Relaxed structures from a DFT study of Cu at the Σ9 (221)[1-10] symmetric tilt grain boundary in fcc Al

They can include metastable forms and reference structures, such as a clean host or a free molecule. Learned potentials proposed many of the starting structures, and made any amorphous part.

A bicrystal and its third vector (Al160), relaxed in r2SCAN:
160
Lattice="5.6493 8.4739 0 -5.6493 8.4739 0 0 0 27.4122" pbc="T T T"
Al -1.412 5.23 0.599
Al 1.412 5.23 0.599
Al -1.412 13.704 0.599
Al 1.412 13.704 0.599
Al -2.825 7.505 1.229
Al 0 7.505 1.229
Al 2.825 7.505 1.229
Al 0 15.979 1.229
Al -4.237 9.938 1.79
Al -1.412 9.938 1.79
Al 1.412 9.938 1.79
Al 4.237 9.938 1.79
Al 0 3.768 2.508
Al -2.825 12.242 2.508
Al 0 12.242 2.508
Al 2.825 12.242 2.508
Al -1.412 6.131 3.242
Al 1.412 6.131 3.242
Al -1.412 14.605 3.242
Al 1.412 14.605 3.242
Al 0 0.027 3.843
Al -2.825 8.501 3.843
Al 0 8.501 3.843
Al 2.825 8.501 3.843
Al -1.412 2.36 4.516
Al 1.412 2.36 4.516
Al -1.412 10.834 4.516
Al 1.412 10.834 4.516
Al -2.825 4.703 5.191
Al 0 4.703 5.191
Al 2.825 4.703 5.191
Al 0 13.177 5.191
Al -4.237 7.075 5.853
Al -1.412 7.075 5.853
Al 1.412 7.075 5.853
Al 4.237 7.075 5.853
Al 0 0.947 6.517
Al -2.825 9.421 6.517
Al 0 9.421 6.517
Al 2.825 9.421 6.517
Al -1.412 3.29 7.189
Al 1.412 3.29 7.189
Al -1.412 11.764 7.189
Al 1.412 11.764 7.189
Al -2.825 5.636 7.853
Al 0 5.636 7.853
Al 2.825 5.636 7.853
Al 0 14.11 7.853
Al -4.237 8.008 8.515
Al -1.412 8.008 8.515
Al 1.412 8.008 8.515
Al 4.237 8.008 8.515
Al 0 1.877 9.19
Al -2.825 10.351 9.19
Al 0 10.351 9.19
Al 2.825 10.351 9.19
Al -1.412 4.21 9.864
Al 1.412 4.21 9.864
Al -1.412 12.684 9.864
Al 1.412 12.684 9.864
Al -2.825 6.58 10.464
Al 0 6.58 10.464
Al 2.825 6.58 10.464
Al 0 15.054 10.464
Al -4.237 8.943 11.199
Al -1.412 8.943 11.199
Al 1.412 8.943 11.199
Al 4.237 8.943 11.199
Al 0 2.773 11.916
Al -2.825 11.247 11.916
Al 0 11.247 11.916
Al 2.825 11.247 11.916
Al -1.412 5.206 12.477
Al 1.412 5.206 12.477
Al -1.412 13.68 12.477
Al 1.412 13.68 12.477
Al -2.825 7.481 13.107
Al 0 7.481 13.107
Al 2.825 7.481 13.107
Al 0 15.955 13.107
Al -1.412 3.244 14.305
Al 1.412 3.244 14.305
Al -1.412 11.718 14.305
Al 1.412 11.718 14.305
Al 0 0.969 14.935
Al -2.825 9.443 14.935
Al 0 9.443 14.935
Al 2.825 9.443 14.935
Al -4.237 7.01 15.496
Al -1.412 7.01 15.496
Al 1.412 7.01 15.496
Al 4.237 7.01 15.496
Al -2.825 4.706 16.214
Al 0 4.706 16.214
Al 2.825 4.706 16.214
Al 0 13.18 16.214
Al -1.412 2.343 16.948
Al 1.412 2.343 16.948
Al -1.412 10.817 16.948
Al 1.412 10.817 16.948
Al -2.825 8.447 17.549
Al 0 8.447 17.549
Al 2.825 8.447 17.549
Al 0 16.921 17.549
Al -1.412 6.114 18.222
Al 1.412 6.114 18.222
Al -1.412 14.588 18.222
Al 1.412 14.588 18.222
Al 0 3.771 18.897
Al -2.825 12.244 18.897
Al 0 12.244 18.897
Al 2.825 12.244 18.897
Al -4.237 9.873 19.559
Al -1.412 9.873 19.559
Al 1.412 9.873 19.559
Al 4.237 9.873 19.559
Al -2.825 7.527 20.223
Al 0 7.527 20.223
Al 2.825 7.527 20.223
Al 0 16.001 20.223
Al -1.412 5.184 20.895
Al 1.412 5.184 20.895
Al -1.412 13.658 20.895
Al 1.412 13.658 20.895
Al 0 2.838 21.56
Al -2.825 11.312 21.56
Al 0 11.312 21.56
Al 2.825 11.312 21.56
Al -4.237 8.94 22.221
Al -1.412 8.94 22.221
Al 1.412 8.94 22.221
Al 4.237 8.94 22.221
Al -2.825 6.597 22.896
Al 0 6.597 22.896
Al 2.825 6.597 22.896
Al 0 15.071 22.896
Al -1.412 4.264 23.57
Al 1.412 4.264 23.57
Al -1.412 12.738 23.57
Al 1.412 12.738 23.57
Al 0 1.894 24.17
Al -2.825 10.368 24.17
Al 0 10.368 24.17
Al 2.825 10.368 24.17
Al -4.237 8.005 24.905
Al -1.412 8.005 24.905
Al 1.412 8.005 24.905
Al 4.237 8.005 24.905
Al -2.825 5.701 25.622
Al 0 5.701 25.622
Al 2.825 5.701 25.622
Al 0 14.175 25.622
Al -1.412 3.268 26.183
Al 1.412 3.268 26.183
Al -1.412 11.742 26.183
Al 1.412 11.742 26.183
Al 0 0.993 26.813
Al -2.825 9.467 26.813
Al 0 9.467 26.813
Al 2.825 9.467 26.813

A bicrystal and its third vector (Al40), relaxed in r2SCAN:
{"group": "Pnma", "cell": {"a": 27.4, "b": 2.825, "c": 8.474}, "sites": [["Al", "4c", 0.0122, 0.25, 0.1383], ["Al", "4c", 0.0365, 0.75, 0.4151], ["Al", "4c", 0.0606, 0.25, 0.695], ["Al", "4c", 0.0852, 0.75, 0.9711], ["Al", "4c", 0.1097, 0.25, 0.2467], ["Al", "4c", 0.1317, 0.75, 0.5265], ["Al", "4c", 0.1588, 0.25, 0.8054], ["Al", "4c", 0.1843, 0.75, 0.0778], ["Al", "4c", 0.2049, 0.25, 0.3635], ["Al", "4c", 0.2281, 0.75, 0.6319]]}
